Relaxed structures from a DFT study of the reaction Si2H6* + Cl* → SiH3SiH2* + HCl* on Mo(110) precovered with 8.9 Cl per nm²

They can include metastable forms and reference structures, such as a clean host or a free molecule. Learned potentials proposed many of the starting structures, and made any amorphous part.

A slab (Cl10Mo64), relaxed in rev-vdW-DF2 with the first 32 atoms held:
74
Lattice="10.9074 0 0 -3.6358 10.2836 0 0 0 27.5" pbc="T T F"
Mo 0 0 6
Mo 2.727 0 6
Mo 5.454 0 6
Mo 8.181 0 6
Mo -0.909 2.571 6
Mo 1.818 2.571 6
Mo 4.545 2.571 6
Mo 7.272 2.571 6
Mo -1.818 5.142 6
Mo 0.909 5.142 6
Mo 3.636 5.142 6
Mo 6.363 5.142 6
Mo -2.727 7.713 6
Mo 0 7.713 6
Mo 2.727 7.713 6
Mo 5.454 7.713 6
Mo 0.909 1.285 8.226
Mo 3.636 1.285 8.226
Mo 6.363 1.285 8.226
Mo 9.089 1.285 8.226
Mo 0 3.856 8.226
Mo 2.727 3.856 8.226
Mo 5.454 3.856 8.226
Mo 8.181 3.856 8.226
Mo -0.909 6.427 8.226
Mo 1.818 6.427 8.226
Mo 4.545 6.427 8.226
Mo 7.272 6.427 8.226
Mo -1.818 8.998 8.226
Mo 0.909 8.998 8.226
Mo 3.636 8.998 8.226
Mo 6.363 8.998 8.226
Mo 8.172 0.006 10.43
Mo 1.809 2.559 10.41
Mo 3.643 5.154 10.41
Mo 5.471 7.725 10.412
Mo 8.172 7.719 10.405
Mo 7.265 10.262 10.411
Mo 5.439 0.006 10.549
Mo -0.906 2.576 10.46
Mo 4.545 2.57 10.464
Mo 7.263 2.582 10.548
Mo -1.798 5.123 10.516
Mo 0.923 5.132 10.487
Mo 6.37 5.14 10.464
Mo 0.024 7.7 10.516
Mo 2.723 7.708 10.461
Mo -0.906 10.277 10.464
Mo 0.889 1.308 12.481
Mo 2.74 3.85 12.53
Mo 4.516 6.436 12.483
Mo 6.325 9.024 12.533
Mo 8.185 3.884 12.638
Mo -0.975 6.474 12.578
Mo 0.884 8.985 12.638
Mo 9.158 1.225 12.66
Mo 3.621 1.313 12.744
Mo 6.368 1.282 12.664
Mo 5.429 3.857 12.734
Mo 7.327 6.464 12.689
Mo -1.835 8.933 12.688
Mo 3.716 8.953 12.66
Mo 0.089 3.855 12.843
Mo 1.848 6.347 12.847
Cl 1.65 2.555 14.541
Cl 3.576 5.311 14.543
Cl 7.751 0.305 14.577
Cl 9.402 2.913 14.575
Cl 6.943 4.898 14.591
Cl 0.116 5.702 14.645
Cl 2.206 8.165 14.576
Cl 7.38 8.275 14.604
Cl -0.486 9.814 14.591
Cl 5.107 2.175 14.656
